Relaxed surfaces of VInRh2 (Fm-3m)

Miller indices refer to the conventional cell with roughly a = 6.2 Å. A slab's termination, or an adsorbate's site, needn't be the most stable one. Unless it was free, the lattice is the bulk crystal's, which may come from another functional.

A (110) slab (12 In, 24 Rh and 12 V atoms), relaxed in r2SCAN with the first 16 atoms held:
48
Lattice="7.6516 0 0 2.5241 7.2233 0 0 0 25.6327" pbc="T T F"
V 3.826 0 11.709
Rh 1.272 0.903 11.709
In 6.37 1.806 11.709
Rh 3.816 2.709 11.709
V 1.262 3.612 11.709
Rh 6.36 4.515 11.709
In 3.806 5.417 11.709
Rh 8.904 6.32 11.709
V 0 0 13.924
Rh 5.098 0.903 13.924
In 2.544 1.806 13.924
Rh 7.642 2.709 13.924
V 5.088 3.612 13.924
Rh 2.534 4.515 13.924
In 7.632 5.417 13.924
Rh 5.078 6.32 13.924
In 6.37 1.806 6.888
In 3.806 5.417 6.888
V 3.826 0 7.472
Rh 1.218 0.867 7.491
Rh 3.87 2.745 7.491
V 1.262 3.612 7.472
Rh 6.306 4.478 7.491
Rh 8.957 6.356 7.491
V 0 0 9.355
V 5.088 3.612 9.355
Rh 5.175 0.956 9.46
Rh 7.565 2.656 9.46
Rh 2.611 4.567 9.46
Rh 5.001 6.268 9.46
In 2.544 1.806 9.573
In 7.632 5.417 9.573
In 6.37 1.806 16.06
In 3.806 5.417 16.06
Rh 1.349 0.956 16.173
Rh 3.739 2.656 16.173
Rh 6.437 4.567 16.173
Rh 8.827 6.268 16.173
V 3.826 0 16.277
V 1.262 3.612 16.277
Rh 5.044 0.867 18.142
Rh 7.695 2.745 18.142
Rh 2.48 4.478 18.142
Rh 5.132 6.356 18.142
V 0 0 18.16
V 5.088 3.612 18.16
In 2.544 1.806 18.745
In 7.632 5.417 18.745

A (111) slab (12 In, 24 Rh and 12 V atoms), relaxed in r2SCAN with the first 20 atoms held:
48
Lattice="7.6516 0 0 0 8.8582 0 0 0 25.3949" pbc="T T F"
V 7.612 0 10.892
V 3.786 2.215 10.892
V 7.612 4.429 10.892
V 3.786 6.644 10.892
Rh 5.058 0 11.795
Rh 1.232 2.215 11.795
Rh 5.058 4.429 11.795
Rh 1.232 6.644 11.795
In 2.504 0 12.697
In 6.33 2.215 12.697
In 2.504 4.429 12.697
In 6.33 6.644 12.697
Rh 7.602 0 13.6
Rh 3.776 2.215 13.6
Rh 7.602 4.429 13.6
Rh 3.776 6.644 13.6
V 5.048 0 14.503
V 1.222 2.215 14.503
V 5.048 4.429 14.503
V 1.222 6.644 14.503
V 6.594 2.237 7.711
V 2.768 8.82 7.711
In 1.852 2.697 8.238
In 5.68 8.354 8.206
Rh 0.443 0.449 8.486
Rh 4.272 1.744 8.489
Rh 7.55 4.395 8.645
Rh 3.727 6.664 8.644
In 4.909 4.327 8.905
In 1.084 6.732 8.904
Rh 2.671 0.057 10.09
Rh 6.498 2.147 10.091
Rh 2.446 4.512 10.12
Rh 6.272 6.561 10.117
Rh 2.336 0.067 15.304
Rh 6.163 2.158 15.305
Rh 2.563 4.512 15.278
Rh 6.388 6.56 15.275
In 0.098 4.341 16.491
In 3.926 6.746 16.49
Rh 5.108 4.408 16.751
Rh 1.284 6.677 16.75
Rh 4.562 0.47 16.906
Rh 0.74 1.765 16.909
In 3.155 2.719 17.189
In 6.983 8.376 17.157
V 6.066 2.252 17.684
V 2.24 8.836 17.684

A (221) slab (20 In, 40 Rh and 20 V atoms), relaxed in r2SCAN with the first 28 atoms held:
80
Lattice="8.8582 0 0 4.4291 13.2416 0 0 0 24.9949" pbc="T T F"
In 4.429 5.857 10.932
In 8.858 5.857 10.932
V 6.644 12.478 10.932
V 11.073 12.478 10.932
Rh 4.429 0.706 11.454
Rh 8.858 0.706 11.454
Rh 6.644 7.327 11.454
Rh 11.073 7.327 11.454
In 2.215 2.176 11.976
In 6.644 2.176 11.976
V 4.429 8.797 11.976
V 8.858 8.797 11.976
Rh 4.429 3.646 12.497
Rh 8.858 3.646 12.497
Rh 6.644 10.267 12.497
Rh 11.073 10.267 12.497
V 2.215 5.116 13.019
V 6.644 5.116 13.019
In 4.429 11.737 13.019
In 8.858 11.737 13.019
Rh 4.429 6.586 13.541
Rh 8.858 6.586 13.541
Rh 6.644 13.207 13.541
Rh 11.073 13.207 13.541
V 4.429 1.436 14.063
V 8.858 1.436 14.063
In 6.644 8.056 14.063
In 11.073 8.056 14.063
In 2.22 3.938 7.507
In 6.649 3.938 7.507
Rh 4.434 2.498 7.732
Rh 8.863 2.498 7.732
V 4.441 10.237 8.143
V 8.87 10.237 8.143
Rh 4.436 5.246 8.44
Rh 8.865 5.246 8.44
In 0.008 0.014 8.577
In 4.437 0.014 8.577
Rh 6.652 11.775 8.699
Rh 11.081 11.775 8.699
V 2.231 6.56 8.949
V 6.66 6.56 8.949
Rh 4.446 8.012 9.336
Rh 8.875 8.012 9.336
Rh 2.221 1.454 9.462
Rh 6.65 1.454 9.462
V 4.432 2.962 9.809
V 8.861 2.962 9.809
In 6.657 9.437 9.843
In 11.086 9.437 9.843
Rh 2.217 4.345 10.348
Rh 6.646 4.345 10.348
Rh 4.438 11.113 10.484
Rh 8.867 11.113 10.484
Rh 2.206 2.801 14.511
Rh 6.635 2.801 14.511
Rh 4.427 9.569 14.647
Rh 8.856 9.569 14.647
In 4.416 4.476 15.152
In 8.845 4.476 15.152
V 6.641 10.952 15.186
V 11.07 10.952 15.186
Rh 4.423 12.46 15.533
Rh 8.852 12.46 15.533
Rh 2.198 5.902 15.659
Rh 6.627 5.902 15.659
V 4.412 7.354 16.046
V 8.842 7.354 16.046
Rh 4.42 2.139 16.296
Rh 8.849 2.139 16.296
In 2.207 0.658 16.418
In 6.636 0.658 16.418
Rh 6.636 8.668 16.555
Rh 11.066 8.668 16.555
V 2.202 3.677 16.852
V 6.632 3.677 16.852
Rh 6.639 11.416 17.263
Rh 11.068 11.416 17.263
In 4.424 9.976 17.488
In 8.853 9.976 17.488

A (211) slab (20 In, 40 Rh and 20 V atoms), relaxed in r2SCAN with the first 32 atoms held:
80
Lattice="8.8582 0 0 4.4291 10.835 0 0 0 26.0374" pbc="T T F"
Rh 4.429 0.856 11.106
Rh 8.858 0.856 11.106
V 4.429 3.565 11.106
V 8.858 3.565 11.106
Rh 4.429 6.274 11.106
Rh 8.858 6.274 11.106
In 4.429 8.983 11.106
In 8.858 8.983 11.106
In 2.215 1.755 12.381
In 6.644 1.755 12.381
Rh 2.215 4.463 12.381
Rh 6.644 4.463 12.381
V 6.644 7.172 12.381
V 11.073 7.172 12.381
Rh 6.644 9.881 12.381
Rh 11.073 9.881 12.381
Rh 4.429 2.653 13.656
Rh 8.858 2.653 13.656
In 4.429 5.362 13.656
In 8.858 5.362 13.656
Rh 4.429 8.07 13.656
Rh 8.858 8.07 13.656
V 4.429 10.779 13.656
V 8.858 10.779 13.656
Rh 2.215 0.842 14.932
Rh 6.644 0.842 14.932
V 2.215 3.551 14.932
V 6.644 3.551 14.932
Rh 6.644 6.26 14.932
Rh 11.073 6.26 14.932
In 6.644 8.969 14.932
In 11.073 8.969 14.932
In 6.648 8.842 7.097
In 11.077 8.842 7.097
V 2.233 3.609 7.561
V 6.662 3.609 7.561
Rh 6.628 6.258 7.553
Rh 11.057 6.258 7.553
Rh 2.22 0.567 7.694
Rh 6.649 0.567 7.694
In 4.434 1.783 8.364
In 8.863 1.783 8.364
Rh 4.424 4.515 8.495
Rh 8.853 4.515 8.495
V 4.42 7.174 8.48
V 8.849 7.174 8.48
Rh 4.431 9.728 8.599
Rh 8.86 9.728 8.599
Rh 6.645 8.09 9.819
Rh 11.074 8.09 9.819
V 6.648 10.737 9.797
V 11.077 10.737 9.797
Rh 2.213 2.577 9.856
Rh 6.642 2.577 9.856
In 2.214 5.322 9.935
In 6.643 5.322 9.935
In 4.43 1.794 16.102
In 8.859 1.794 16.102
Rh 4.431 4.54 16.182
Rh 8.86 4.54 16.182
V 4.424 7.214 16.24
V 8.854 7.214 16.24
Rh 4.428 9.861 16.219
Rh 8.857 9.861 16.219
Rh 6.642 8.223 17.439
Rh 11.071 8.223 17.439
Rh 2.22 2.601 17.542
Rh 6.649 2.601 17.542
V 6.653 10.777 17.557
V 11.082 10.777 17.557
In 2.21 5.333 17.674
In 6.639 5.333 17.674
Rh 4.424 6.549 18.344
Rh 8.853 6.549 18.344
Rh 4.445 0.858 18.484
Rh 8.874 0.858 18.484
V 4.411 3.507 18.476
V 8.84 3.507 18.476
In 4.425 9.11 18.941
In 8.854 9.11 18.941
